Relaxed surfaces of Mg14InPb (P4/mmm)

Miller indices refer to the conventional cell with roughly a = 6.4 Å, c = 9.1 Å. A slab's termination, or an adsorbate's site, needn't be the most stable one. Unless it was free, the lattice is the bulk crystal's, which may come from another functional.

A (100) slab (2 In, 28 Mg and 2 Pb atoms), relaxed in RPBE with the first 22 atoms held:
32
Lattice="6.4632 0 0 0 9.2359 0 0 0 27.3464" pbc="T T F"
Mg 1.626 2.331 6.031
Mg 4.837 2.331 6.031
Mg 3.232 4.665 7.487
Mg 0 9.233 7.503
Mg 3.232 9.231 7.546
In 0 4.609 7.567
Mg 1.602 2.292 9.163
Mg 4.862 2.292 9.163
Mg 1.602 6.943 9.163
Mg 4.862 6.943 9.163
Mg 0 0 10.793
Mg 3.232 0 10.793
Mg 0 4.618 10.793
Pb 3.232 4.618 10.793
Mg 1.602 2.292 12.423
Mg 4.862 2.292 12.423
Mg 1.602 6.943 12.423
Mg 4.862 6.943 12.423
Mg 0 0 14.025
Mg 3.232 0 14.025
In 0 4.618 14.025
Mg 3.232 4.618 14.025
Mg 1.611 6.926 15.567
Mg 4.852 6.926 15.567
Mg 1.613 2.309 15.691
Mg 4.851 2.309 15.691
Mg 0 0.012 17.227
Mg 0 4.659 17.227
Mg 3.232 0.004 17.265
Pb 3.232 4.639 17.321
Mg 1.583 6.979 18.746
Mg 4.88 6.979 18.746

A (100) slab (2 In, 28 Mg and 2 Pb atoms), relaxed in RPBE with the first 22 atoms held:
32
Lattice="6.4632 0 0 0 9.2359 0 0 0 27.3464" pbc="T T F"
Mg 1.583 6.976 6.076
Mg 4.88 6.976 6.076
Pb 3.232 4.618 7.529
Mg 0 0.037 7.6
Mg 3.232 0.026 7.568
Mg 0 4.635 7.617
Mg 1.602 2.292 9.22
Mg 4.862 2.292 9.22
Mg 1.602 6.943 9.22
Mg 4.862 6.943 9.22
Mg 0 0 10.822
Mg 3.232 0 10.822
In 0 4.618 10.822
Mg 3.232 4.618 10.822
Mg 1.602 2.292 12.423
Mg 4.862 2.292 12.423
Mg 1.602 6.943 12.423
Mg 4.862 6.943 12.423
Mg 0 0 14.053
Mg 3.232 0 14.053
Mg 0 4.618 14.053
Pb 3.232 4.618 14.053
Mg 1.609 2.29 15.607
Mg 4.854 2.29 15.607
Mg 1.591 6.957 15.784
Mg 4.872 6.957 15.784
Mg 0 0.041 17.341
Mg 3.232 0.033 17.299
In 0 4.579 17.263
Mg 3.232 4.643 17.345
Mg 1.625 2.342 18.783
Mg 4.838 2.342 18.783

A (100) slab with Cl added as an adsorbate (1 Cl, 2 In, 28 Mg and 2 Pb atoms), relaxed in RPBE with the first 22 atoms held:
33
Lattice="6.4632 0 0 0 9.2359 0 0 0 27.3464" pbc="T T F"
Mg 1.583 6.976 6.076
Mg 4.88 6.976 6.076
Pb 3.232 4.618 7.529
Mg 0 0.037 7.6
Mg 3.232 0.026 7.568
Mg 0 4.635 7.617
Mg 1.602 2.292 9.22
Mg 4.862 2.292 9.22
Mg 1.602 6.943 9.22
Mg 4.862 6.943 9.22
Mg 0 0 10.822
Mg 3.232 0 10.822
In 0 4.618 10.822
Mg 3.232 4.618 10.822
Mg 1.602 2.292 12.423
Mg 4.862 2.292 12.423
Mg 1.602 6.943 12.423
Mg 4.862 6.943 12.423
Mg 0 0 14.053
Mg 3.232 0 14.053
Mg 0 4.618 14.053
Pb 3.232 4.618 14.053
Mg 1.602 2.284 15.683
Mg 4.861 2.284 15.683
Mg 1.605 6.97 15.796
Mg 4.858 6.97 15.796
In 0 4.629 17.201
Mg 0 0.021 17.269
Mg 3.232 0.041 17.369
Mg 3.232 4.664 17.379
Mg 1.678 2.375 18.876
Mg 4.785 2.375 18.876
Cl 0 2.25 20.641

A (100) slab with Cl added as an adsorbate (1 Cl, 2 In, 28 Mg and 2 Pb atoms), relaxed in RPBE with the first 22 atoms held:
33
Lattice="6.4632 0 0 0 9.2359 0 0 0 27.3464" pbc="T T F"
Mg 1.626 2.331 6.031
Mg 4.837 2.331 6.031
Mg 3.232 4.665 7.487
Mg 0 9.233 7.503
Mg 3.232 9.231 7.546
In 0 4.609 7.567
Mg 1.602 2.292 9.163
Mg 4.862 2.292 9.163
Mg 1.602 6.943 9.163
Mg 4.862 6.943 9.163
Mg 0 0 10.793
Mg 3.232 0 10.793
Mg 0 4.618 10.793
Pb 3.232 4.618 10.793
Mg 1.602 2.292 12.423
Mg 4.862 2.292 12.423
Mg 1.602 6.943 12.423
Mg 4.862 6.943 12.423
Mg 0 0 14.025
Mg 3.232 0 14.025
In 0 4.618 14.025
Mg 3.232 4.618 14.025
Mg 1.62 6.927 15.63
Mg 4.844 6.927 15.63
Mg 1.606 2.298 15.684
Mg 4.858 2.298 15.684
Mg 3.232 0.016 17.215
Mg 0 4.642 17.289
Pb 3.232 4.577 17.266
Mg 0 9.223 17.304
Mg 1.553 6.942 18.865
Mg 4.91 6.942 18.865
Cl 3.232 6.972 20.637

A (100) slab with Cl added as an adsorbate (1 Cl, 2 In, 28 Mg and 2 Pb atoms), relaxed in RPBE with the first 22 atoms held:
33
Lattice="6.4632 0 0 0 9.2359 0 0 0 27.3464" pbc="T T F"
Mg 1.583 6.976 6.076
Mg 4.88 6.976 6.076
Pb 3.232 4.618 7.529
Mg 0 0.037 7.6
Mg 3.232 0.026 7.568
Mg 0 4.635 7.617
Mg 1.602 2.292 9.22
Mg 4.862 2.292 9.22
Mg 1.602 6.943 9.22
Mg 4.862 6.943 9.22
Mg 0 0 10.822
Mg 3.232 0 10.822
In 0 4.618 10.822
Mg 3.232 4.618 10.822
Mg 1.602 2.292 12.423
Mg 4.862 2.292 12.423
Mg 1.602 6.943 12.423
Mg 4.862 6.943 12.423
Mg 0 0 14.053
Mg 3.232 0 14.053
Mg 0 4.618 14.053
Pb 3.232 4.618 14.053
Mg 1.608 2.276 15.676
Mg 4.855 2.276 15.676
Mg 1.579 6.957 15.805
Mg 4.884 6.957 15.805
Mg 3.232 4.657 17.247
In 0 4.57 17.321
Mg 3.232 9.223 17.263
Mg 0 0.018 17.397
Mg 1.543 2.319 18.849
Mg 4.921 2.319 18.849
Cl 3.232 2.577 20.595

A (100) slab with OH added as an adsorbate (1 H, 2 In, 28 Mg, 1 O and 2 Pb atoms), relaxed in RPBE with the first 22 atoms held:
34
Lattice="6.4632 0 0 0 9.2359 0 0 0 27.3464" pbc="T T F"
Mg 1.583 6.976 6.076
Mg 4.88 6.976 6.076
Pb 3.232 4.618 7.529
Mg 0 0.037 7.6
Mg 3.232 0.026 7.568
Mg 0 4.635 7.617
Mg 1.602 2.292 9.22
Mg 4.862 2.292 9.22
Mg 1.602 6.943 9.22
Mg 4.862 6.943 9.22
Mg 0 0 10.822
Mg 3.232 0 10.822
In 0 4.618 10.822
Mg 3.232 4.618 10.822
Mg 1.602 2.292 12.423
Mg 4.862 2.292 12.423
Mg 1.602 6.943 12.423
Mg 4.862 6.943 12.423
Mg 0 0 14.053
Mg 3.232 0 14.053
Mg 0 4.618 14.053
Pb 3.232 4.618 14.053
Mg 1.61 2.298 15.653
Mg 4.853 2.298 15.653
Mg 1.597 6.92 15.848
Mg 4.865 6.92 15.848
In 0 4.584 17.238
Mg 3.231 0.008 17.292
Mg -0.001 0.01 17.384
Mg 3.231 4.612 17.433
Mg 1.517 2.354 18.792
Mg 4.945 2.354 18.792
O 3.231 3.426 19.317
H 3.231 3.956 20.134

A (100) slab with OH added as an adsorbate (1 H, 2 In, 28 Mg, 1 O and 2 Pb atoms), relaxed in RPBE with the first 22 atoms held:
34
Lattice="6.4632 0 0 0 9.2359 0 0 0 27.3464" pbc="T T F"
Mg 1.626 2.331 6.031
Mg 4.837 2.331 6.031
Mg 3.232 4.665 7.487
Mg 0 9.233 7.503
Mg 3.232 9.231 7.546
In 0 4.609 7.567
Mg 1.602 2.292 9.163
Mg 4.862 2.292 9.163
Mg 1.602 6.943 9.163
Mg 4.862 6.943 9.163
Mg 0 0 10.793
Mg 3.232 0 10.793
Mg 0 4.618 10.793
Pb 3.232 4.618 10.793
Mg 1.602 2.292 12.423
Mg 4.862 2.292 12.423
Mg 1.602 6.943 12.423
Mg 4.862 6.943 12.423
Mg 0 0 14.025
Mg 3.232 0 14.025
In 0 4.618 14.025
Mg 3.232 4.618 14.025
Mg 1.62 6.921 15.644
Mg 4.843 6.921 15.644
Mg 1.599 2.291 15.682
Mg 4.864 2.291 15.682
Mg 3.232 0.024 17.198
Pb 3.232 4.537 17.262
Mg 0 4.635 17.296
Mg 0 9.199 17.318
Mg 1.577 6.91 18.902
Mg 4.886 6.91 18.902
O 3.232 7.022 20.02
H 3.232 7.499 20.864

A (100) slab with OH added as an adsorbate (1 H, 2 In, 28 Mg, 1 O and 2 Pb atoms), relaxed in RPBE with the first 22 atoms held:
34
Lattice="6.4632 0 0 0 9.2359 0 0 0 27.3464" pbc="T T F"
Mg 1.583 6.976 6.076
Mg 4.88 6.976 6.076
Pb 3.232 4.618 7.529
Mg 0 0.037 7.6
Mg 3.232 0.026 7.568
Mg 0 4.635 7.617
Mg 1.602 2.292 9.22
Mg 4.862 2.292 9.22
Mg 1.602 6.943 9.22
Mg 4.862 6.943 9.22
Mg 0 0 10.822
Mg 3.232 0 10.822
In 0 4.618 10.822
Mg 3.232 4.618 10.822
Mg 1.602 2.292 12.423
Mg 4.862 2.292 12.423
Mg 1.602 6.943 12.423
Mg 4.862 6.943 12.423
Mg 0 0 14.053
Mg 3.232 0 14.053
Mg 0 4.618 14.053
Pb 3.232 4.618 14.053
Mg 1.602 2.288 15.695
Mg 4.861 2.288 15.695
Mg 1.611 6.976 15.796
Mg 4.853 6.976 15.796
In 0 4.655 17.187
Mg 0 0.013 17.257
Mg 3.232 0.062 17.388
Mg 3.232 4.654 17.381
Mg 1.648 2.396 18.92
Mg 4.815 2.396 18.92
O 0 2.257 20.041
H 0 1.751 20.868
